Relaxed crystal structures

Ba3Ga2Ge2 (Immm), relaxed in r2SCAN:
{"group": "Immm", "cell": {"a": 4.332, "b": 5.096, "c": 19.804}, "sites": [["Ba", "2a", 0, 0, 0], ["Ba", "4j", 0.5, 0, 0.1822], ["Ga", "4i", 0, 0, 0.4377], ["Ge", "4j", 0.5, 0, 0.3662]]}

Y3Ga2Ge2 (Immm), relaxed in r2SCAN:
{"group": "Immm", "cell": {"a": 3.976, "b": 4.273, "c": 18.164}, "sites": [["Y", "2a", 0, 0, 0], ["Y", "4j", 0.5, 0, 0.185], ["Ga", "4i", 0, 0, 0.4337], ["Ge", "4j", 0.5, 0, 0.3497]]}

Zr3Be2Ge2 (Immm), relaxed in r2SCAN:
{"group": "Immm", "cell": {"a": 3.694, "b": 3.775, "c": 16.452}, "sites": [["Zr", "2a", 0, 0, 0], ["Zr", "4j", 0.5, 0, 0.187], ["Be", "4i", 0, 0, 0.4381], ["Ge", "4j", 0.5, 0, 0.3615]]}

Hf3Be2Ge2 (Immm), relaxed in r2SCAN:
{"group": "Immm", "cell": {"a": 3.649, "b": 3.713, "c": 16.257}, "sites": [["Hf", "2a", 0, 0, 0], ["Hf", "4j", 0.5, 0, 0.1879], ["Be", "4i", 0, 0, 0.4383], ["Ge", "4j", 0.5, 0, 0.3611]]}

ZrNb2Be2Ge2 (Immm), relaxed in PBEsol:
{"group": "Immm", "cell": {"a": 3.626, "b": 3.507, "c": 15.999}, "sites": [["Zr", "2a", 0, 0, 0], ["Nb", "4j", 0.5, 0, 0.1913], ["Be", "4i", 0, 0, 0.4367], ["Ge", "4j", 0.5, 0, 0.3596]]}

Hf3Al2Ge2 (Immm), relaxed in PBEsol:
{"group": "Immm", "cell": {"a": 3.866, "b": 3.645, "c": 17.67}, "sites": [["Hf", "2a", 0, 0, 0], ["Hf", "4j", 0.5, 0, 0.1929], ["Al", "4i", 0, 0, 0.4328], ["Ge", "4j", 0.5, 0, 0.3474]]}

Ti3Be2Ge2 (Immm), relaxed in r2SCAN:
{"group": "Immm", "cell": {"a": 3.588, "b": 3.444, "c": 15.718}, "sites": [["Ti", "2a", 0, 0, 0], ["Ti", "4j", 0.5, 0, 0.1899], ["Be", "4i", 0, 0, 0.4372], ["Ge", "4j", 0.5, 0, 0.3585]]}

MgNb2Be2Ge2 (Immm), relaxed in PBEsol:
{"group": "Immm", "cell": {"a": 3.639, "b": 3.392, "c": 16.766}, "sites": [["Mg", "2a", 0, 0, 0], ["Nb", "4j", 0.5, 0, 0.1966], ["Be", "4i", 0, 0, 0.4347], ["Ge", "4j", 0.5, 0, 0.3577]]}

Hf2TaBe2Ge2 (Immm), relaxed in r2SCAN:
{"group": "Immm", "cell": {"a": 3.651, "b": 3.587, "c": 16.048}, "sites": [["Ta", "2a", 0, 0, 0], ["Hf", "4j", 0.5, 0, 0.1882], ["Be", "4i", 0, 0, 0.4398], ["Ge", "4j", 0.5, 0, 0.364]]}

Nb3Be2Ge2 (Immm), relaxed in PBEsol:
{"group": "Immm", "cell": {"a": 3.625, "b": 3.417, "c": 15.752}, "sites": [["Nb", "2a", 0, 0, 0], ["Nb", "4j", 0.5, 0, 0.191], ["Be", "4i", 0, 0, 0.4382], ["Ge", "4j", 0.5, 0, 0.3618]]}

Lu3Ge2Si2 (Immm), relaxed in r2SCAN:
{"group": "Immm", "cell": {"a": 3.863, "b": 4.072, "c": 17.487}, "sites": [["Lu", "2a", 0, 0, 0], ["Lu", "4j", 0.5, 0, 0.1808], ["Si", "4i", 0, 0, 0.4349], ["Ge", "4j", 0.5, 0, 0.3439]]}

LuHf2Be2Ge2 (Immm), relaxed in r2SCAN:
{"group": "Immm", "cell": {"a": 3.698, "b": 3.773, "c": 16.656}, "sites": [["Lu", "2a", 0, 0, 0], ["Hf", "4j", 0.5, 0, 0.1898], ["Be", "4i", 0, 0, 0.4355], ["Ge", "4j", 0.5, 0, 0.3583]]}
